Relaxed structures from a DFT study of an O vacancy near the interface of SiO2 on 4H-SiC(11-20)

They can include metastable forms and reference structures, such as a clean host or a free molecule. Learned potentials proposed many of the starting structures, and made any amorphous part.

A periodic cell (C160H8O113Si212), relaxed in HSE06:
493
Lattice="10.6618 10.0772 0 -10.6618 10.0772 0 0.455 0.5969 26.1351" pbc="T T T"
C -2.552 12.188 0.54
C 8.109 12.19 0.548
C -4.245 9.517 0.625
C 6.419 9.52 0.64
Si -7.86 10.225 0.628
Si 2.8 10.232 0.637
C -7.828 12.152 0.591
C 2.828 12.155 0.595
Si 4.578 5.191 0.743
C -6.112 7.075 0.669
C 4.555 7.079 0.675
Si -4.319 7.618 0.678
Si 6.348 7.62 0.685
Si -2.543 10.284 0.731
Si 8.121 10.286 0.741
Si 4.573 15.265 0.741
Si 1.03 2.634 0.775
C 0.938 4.53 0.793
C -4.325 4.594 0.84
Si -0.737 5.351 0.806
C -0.61 7.219 0.753
C -9.584 9.511 0.758
C 1.079 9.513 0.76
Si 1.024 12.71 0.771
Si -4.325 12.801 0.785
Si 6.334 12.802 0.788
C 0.937 14.606 0.792
C -4.32 14.671 0.838
Si -0.736 15.425 0.803
C -0.613 17.295 0.754
Si 1.176 7.67 0.906
Si 1.173 17.745 0.905
Si -1.638 12.802 2.148
Si 0.13 0.168 2.234
Si -1.637 2.727 2.152
C -3.389 7.105 2.234
C 7.275 7.105 2.24
Si -1.613 7.769 2.245
C -6.987 9.614 2.201
C 3.675 9.616 2.207
C -1.646 9.655 2.241
C 9.02 9.655 2.247
Si -5.212 10.223 2.17
Si 0.127 10.246 2.232
Si 5.45 10.223 2.179
Si -6.96 12.742 2.193
Si 3.699 12.743 2.195
Si -1.613 17.846 2.249
C 0.124 2.053 2.267
C 3.688 4.549 2.256
C -1.632 4.618 2.285
Si -3.409 5.222 2.325
Si 1.915 5.159 2.301
Si -6.942 7.711 2.258
Si 3.722 7.712 2.262
C -5.197 12.111 2.269
C 0.122 12.13 2.265
C 5.463 12.111 2.271
C 3.686 14.626 2.255
C -1.632 14.694 2.283
Si 1.913 15.235 2.3
Si -3.408 15.299 2.326
C 1.987 7.03 2.385
C 1.985 17.106 2.385
C -4.304 9.614 3.732
C 6.359 9.614 3.737
C -7.866 12.134 3.745
C 2.794 12.134 3.746
C -2.527 12.163 3.727
C 8.136 12.163 3.73
Si 1.015 2.677 3.8
C -4.311 4.569 3.825
C 1.019 4.559 3.827
Si -0.748 5.211 3.817
Si 4.581 5.197 3.793
C -6.047 7.097 3.782
C -0.743 7.112 3.791
C 4.616 7.097 3.785
Si -4.281 7.73 3.773
Si 1.038 7.717 3.833
Si 6.382 7.73 3.778
C -9.631 9.607 3.771
C 1.029 9.607 3.77
Si -7.859 10.242 3.754
Si 2.801 10.242 3.756
Si -2.534 10.27 3.767
Si 8.129 10.27 3.771
Si -4.309 12.756 3.791
Si 1.014 12.754 3.798
Si 6.353 12.757 3.792
C -4.311 14.646 3.826
C 1.018 14.635 3.827
Si -0.748 15.288 3.817
Si 4.58 15.275 3.792
C -0.743 17.189 3.794
Si 1.038 17.794 3.833
Si 0.135 0.166 5.313
C 0.13 2.056 5.329
Si -1.643 2.691 5.298
C -1.641 4.578 5.338
C 3.69 4.571 5.325
Si -3.417 5.206 5.343
Si 1.916 5.201 5.345
C -3.405 7.102 5.315
C 7.258 7.102 5.32
Si -6.96 7.722 5.313
Si -1.636 7.732 5.321
Si 3.702 7.722 5.314
C -6.972 9.611 5.296
C -1.648 9.623 5.304
C 3.69 9.611 5.297
C 9.016 9.622 5.308
Si -5.197 10.242 5.289
Si 0.133 10.243 5.312
Si 5.465 10.242 5.292
C -5.198 12.134 5.321
C 0.128 12.133 5.328
C 5.464 12.134 5.321
Si -6.976 12.758 5.296
Si -1.644 12.768 5.296
Si 3.686 12.758 5.295
C 3.689 14.648 5.323
C -1.641 14.655 5.338
Si -3.416 15.283 5.345
Si 1.915 15.278 5.345
Si -1.635 17.808 5.325
C 1.926 7.096 5.354
C 1.925 17.173 5.355
C -6.074 7.099 6.844
C 4.589 7.098 6.845
Si -4.301 7.726 6.846
C -4.31 9.614 6.833
C 6.353 9.613 6.835
Si -7.863 10.243 6.838
Si -2.535 10.248 6.842
Si 2.799 10.243 6.837
Si 8.129 10.248 6.845
C -7.866 12.137 6.835
C -2.536 12.142 6.839
C 2.795 12.137 6.833
C 8.127 12.141 6.84
Si 1.019 2.684 6.865
C -4.307 4.574 6.869
C 1.025 4.572 6.875
Si -0.749 5.208 6.865
Si 4.581 5.203 6.859
C -0.744 7.104 6.855
Si 1.031 7.725 6.872
Si 6.362 7.725 6.85
C -9.64 9.614 6.853
C 1.021 9.614 6.851
Si -4.312 12.762 6.858
Si 1.018 12.761 6.863
Si 6.35 12.762 6.857
C 1.024 14.649 6.875
C -4.307 14.651 6.873
Si -0.749 15.285 6.867
Si 4.581 15.281 6.857
C -0.744 17.181 6.86
Si 1.031 17.802 6.874
C 0.127 2.063 8.405
Si -1.648 2.688 8.385
C -1.639 4.576 8.392
C 3.691 4.572 8.392
Si -3.414 5.207 8.396
Si 1.918 5.205 8.405
C -3.409 7.102 8.379
C 1.923 7.101 8.4
C 7.254 7.101 8.387
Si -6.966 7.723 8.376
Si -1.636 7.728 8.386
Si 3.698 7.722 8.376
C -6.977 9.611 8.377
C -1.648 9.617 8.379
C 3.686 9.611 8.374
C 9.016 9.617 8.382
Si -5.202 10.245 8.377
Si 0.128 10.248 8.388
Si 5.461 10.243 8.377
C -5.203 12.139 8.394
C 0.125 12.141 8.402
C 5.459 12.138 8.392
Si -6.98 12.76 8.376
Si -1.649 12.766 8.384
Si 3.681 12.761 8.372
C 3.691 14.649 8.39
C -1.64 14.654 8.395
Si -3.414 15.284 8.401
Si 1.916 15.282 8.405
C 1.921 17.178 8.403
Si -1.635 17.805 8.392
Si 0.13 20.324 8.391
Si 1.014 2.687 9.949
C -4.302 4.574 9.93
C 1.03 4.575 9.942
Si -0.744 5.208 9.92
Si 4.586 5.202 9.927
C -6.07 7.096 9.898
C -0.737 7.103 9.917
C 4.594 7.095 9.897
Si -4.296 7.727 9.911
Si 1.033 7.728 9.929
Si 6.368 7.725 9.919
C -9.649 9.62 9.931
C -4.317 9.617 9.915
C 1.012 9.62 9.926
C 6.347 9.615 9.915
Si -7.871 10.241 9.916
Si -2.541 10.247 9.914
Si 2.79 10.241 9.91
Si 8.123 10.246 9.917
C -7.875 12.133 9.902
C -2.544 12.141 9.92
C 2.785 12.134 9.897
C 8.119 12.14 9.921
Si -4.319 12.763 9.938
Si 1.012 12.765 9.945
Si 6.344 12.763 9.933
C -4.301 14.652 9.938
C 1.029 14.653 9.942
Si -0.745 15.285 9.924
Si 4.585 15.28 9.923
C -0.739 17.18 9.925
Si 1.032 17.805 9.934
C -1.627 4.577 11.449
C -3.381 7.104 11.434
Si -6.958 7.712 11.426
Si 3.705 7.712 11.421
C -1.658 9.621 11.446
C 3.678 9.602 11.445
Si 5.442 10.25 11.447
Si -6.995 12.755 11.432
Si 3.667 12.757 11.425
C 0.111 2.079 11.508
Si -1.659 2.69 11.457
C 3.696 4.56 11.459
Si -3.404 5.207 11.457
Si 1.931 5.208 11.474
C 1.931 7.103 11.455
C 7.281 7.104 11.452
Si -1.612 7.734 11.451
C -6.985 9.602 11.453
C 9.008 9.621 11.452
Si -5.221 10.251 11.452
Si 0.116 10.258 11.465
C -5.219 12.144 11.479
C 5.443 12.142 11.472
C 0.107 12.157 11.502
Si -1.662 12.768 11.457
C 3.695 14.639 11.455
C -1.629 14.656 11.456
Si -3.405 15.284 11.469
Si 1.929 15.286 11.475
C 1.928 17.18 11.461
Si -1.611 17.812 11.463
Si 0.12 20.334 11.472
C -6.011 7.035 12.892
C 4.649 7.035 12.89
Si -4.278 7.739 12.944
C -7.928 12.11 12.91
C 2.729 12.113 12.898
C -4.283 4.569 13.006
C 1.082 4.621 13.044
Si -0.71 5.23 12.96
Si 4.596 5.158 13.002
C -0.708 7.112 12.991
Si 1.07 7.745 13.001
Si 6.381 7.741 12.963
C -4.359 9.629 12.983
C 0.995 9.62 12.995
C 6.305 9.63 12.979
Si -7.897 10.229 12.989
Si -2.581 10.226 12.978
Si 2.759 10.235 12.971
Si 8.084 10.226 12.982
C -2.581 12.124 12.987
C 8.083 12.123 12.987
Si -4.334 12.764 13.036
Si 1.013 12.801 13.048
Si 6.329 12.764 13.024
C -4.284 14.65 13.023
C 1.078 14.699 13.045
Si 4.598 15.235 12.995
Si -0.714 15.309 12.969
C -0.713 17.191 13.01
Si 1.072 17.82 13.014
C 0.998 19.695 13.006
Si 1.016 2.722 13.058
Si -1.684 2.731 14.431
Si -6.801 7.68 14.391
Si 3.843 7.69 14.371
Si -7.094 12.672 14.43
Si 3.565 12.674 14.417
Si -1.686 12.809 14.43
C -1.622 4.61 14.466
Si -3.372 5.299 14.479
C -3.397 7.158 14.484
C 2.067 7.213 14.521
C 7.245 7.174 14.534
Si -1.64 7.7 14.513
C -6.948 9.522 14.487
C 3.707 9.532 14.46
C -1.675 9.556 14.455
C 8.984 9.56 14.467
Si 0.032 10.217 14.496
Si 10.697 10.214 14.508
C 5.352 12.122 14.544
C -1.631 14.69 14.475
Si -3.382 15.386 14.503
C 2.079 17.283 14.53
Si -1.65 17.781 14.537
C 0.061 2.036 14.584
C 3.723 4.499 14.584
Si 1.991 5.331 14.59
Si -5.217 10.218 14.576
Si 5.433 10.23 14.552
C -5.306 12.119 14.565
C 0.06 12.116 14.572
C 3.725 14.574 14.575
Si 1.992 15.404 14.59
H -2.167 9.931 15.36
H 8.49 9.943 15.366
H -7.787 12.163 15.629
H 2.877 12.162 15.617
O -5.898 7.261 15.722
O 4.721 7.277 15.715
O -4.225 5.001 15.837
O 0.962 5.066 15.818
O -0.96 6.923 15.836
O -7.603 9.472 15.795
O -4.458 9.456 15.823
O 0.559 9.467 15.848
O 3.053 9.5 15.767
O 6.167 9.491 15.823
O 5.476 12.762 15.842
O 0.959 15.141 15.816
Si -0.645 5.316 15.9
Si 1.79 8.422 15.948
O -5.189 12.774 15.858
O -4.233 15.092 15.864
Si -0.647 15.388 15.91
O -0.976 16.994 15.86
O 0.563 19.533 15.854
O 0.337 2.44 15.968
Si -4.361 7.81 15.957
Si 6.237 7.849 15.995
O -2.197 12.41 15.952
O 8.458 12.42 15.953
O 0.346 12.517 15.953
Si 4.996 14.35 15.965
Si -5.675 14.362 15.983
Si 1.787 18.478 15.964
Si -0.972 2.812 16.925
Si -0.958 12.874 16.919
O -1.057 4.428 17.203
O -1.05 14.488 17.209
O 4.364 4.623 17.419
O -3.699 7.456 17.398
O 1.714 7.65 17.351
O 4.377 14.664 17.404
O 1.67 17.683 17.355
O 6.699 7.592 17.533
O -0.965 2.068 18.322
O -0.931 12.107 18.302
Si 1.734 7.884 18.948
Si -3.548 8.062 18.905
O -2.149 8.89 18.998
Si -6.107 14.429 18.99
Si 4.554 14.402 18.975
Si 1.556 17.88 18.956
Si 6.811 8.193 19.06
O -4.935 8.866 19.095
O 8.225 9.033 19.134
O 3.256 8.321 19.25
O 0.282 18.846 19.212
O 0.537 8.915 19.299
O 3.914 12.992 19.344
O -7.633 8.306 19.358
O -6.796 13.045 19.351
O -4.543 14.373 19.353
O 6.112 14.397 19.372
O 4.307 10.548 19.666
O -6.674 10.585 19.669
O 1.46 6.549 19.828
Si 4.622 8.975 19.836
O 3.783 15.555 19.782
O 1.361 16.527 19.839
Si -1.327 2.125 19.891
O 3.829 5.492 19.857
Si -6.32 9.054 19.891
Si -1.279 12.188 19.873
Si -0.893 9.202 19.993
Si 9.602 9.21 20.002
O -3.455 7.036 20.139
O -2.807 12.597 20.11
O 7.79 12.561 20.126
O 7.046 7.083 20.218
O 1.728 1.89 20.297
O 1.842 11.826 20.287
Si 3.465 11.77 20.266
Si -7.325 11.878 20.293
O -1.005 10.732 20.456
O 9.672 10.749 20.453
Si -3.75 13.78 20.631
Si 6.888 13.778 20.65
O -0.447 3.211 20.693
O -0.328 13.224 20.651
Si 2.492 15.767 20.732
Si 2.511 5.745 20.763
Si 1.03 2.974 21.279
O 1.827 4.381 21.274
Si 1.137 12.939 21.252
O 1.921 14.355 21.251
O -2.918 14.962 21.33
O -2.918 4.862 21.351
O -0.961 8.41 21.391
O -6.108 8.635 21.433
O 4.682 8.578 21.414
O -1.048 18.493 21.398
Si -3.49 6.345 21.597
Si -3.534 16.412 21.649
O -4.786 13.274 21.736
O 3.763 11.855 21.849
O 5.84 13.305 21.757
O -6.946 11.944 21.859
O 3.015 6.609 22.041
O 3.012 16.637 22.004
O -5.01 6.361 22.163
O 5.634 6.283 22.277
Si -6.278 7.342 22.388
Si 4.415 7.34 22.419
O -2.564 7.01 22.74
Si -5.63 12.311 22.694
Si 5.037 12.299 22.707
O 1.021 2.362 22.783
Si -1.682 8.358 22.828
O 1.069 12.382 22.779
O -2.588 17.069 22.782
Si -1.712 18.42 22.856
O -4.77 11.004 23.029
O 5.926 11.018 23.043
O -2.678 9.58 23.154
O 7.969 9.567 23.193
O -6.29 7.857 23.916
O 4.39 7.905 23.925
O -0.535 8.285 23.974
Si -3.471 10.737 23.952
Si 7.209 10.748 23.98
O -2.584 12.095 23.964
O 8.109 12.098 23.974
O -0.612 13.819 24.047
O -0.54 18.357 23.978
O -0.611 3.786 24.084
O -6.073 13.037 24.054
O 4.564 13.014 24.059
Si 0.872 3.157 24.175
Si 0.878 13.204 24.155
O 2.244 4.031 24.357
O 2.234 14.103 24.351
O -3.061 4.552 24.471
O -3.055 14.627 24.467
Si -2 3.305 24.785
Si -2.002 13.371 24.771
Si 3.656 3.678 25.139
Si 3.644 13.752 25.14
Si -6.709 8.335 25.389
Si 3.96 8.35 25.401
Si -0.359 8.974 25.419
O -4.18 10.465 25.411
O 6.486 10.488 25.432
Si -0.363 19.049 25.422
Si -2.891 5.786 25.536
O -3.213 7.405 25.489
O 7.461 7.405 25.501
O -6.794 9.972 25.493
O 3.874 9.986 25.505
O -1.513 10.104 25.548
Si -2.882 15.86 25.533
O 0.781 2.455 25.636
O 4.318 5.105 25.563
O 0.966 9.949 25.554
O 9.145 10.103 25.556
O 0.78 12.529 25.631
O 4.316 15.176 25.56
O 0.961 20.026 25.553
O -1.284 5.644 25.711
O 2.475 7.742 25.727
O -1.273 15.708 25.701
O 2.466 17.813 25.724
H -4.642 12.961 25.757
H 6.019 12.967 25.757
H 1.917 5.529 26.058
H 1.915 15.604 26.056
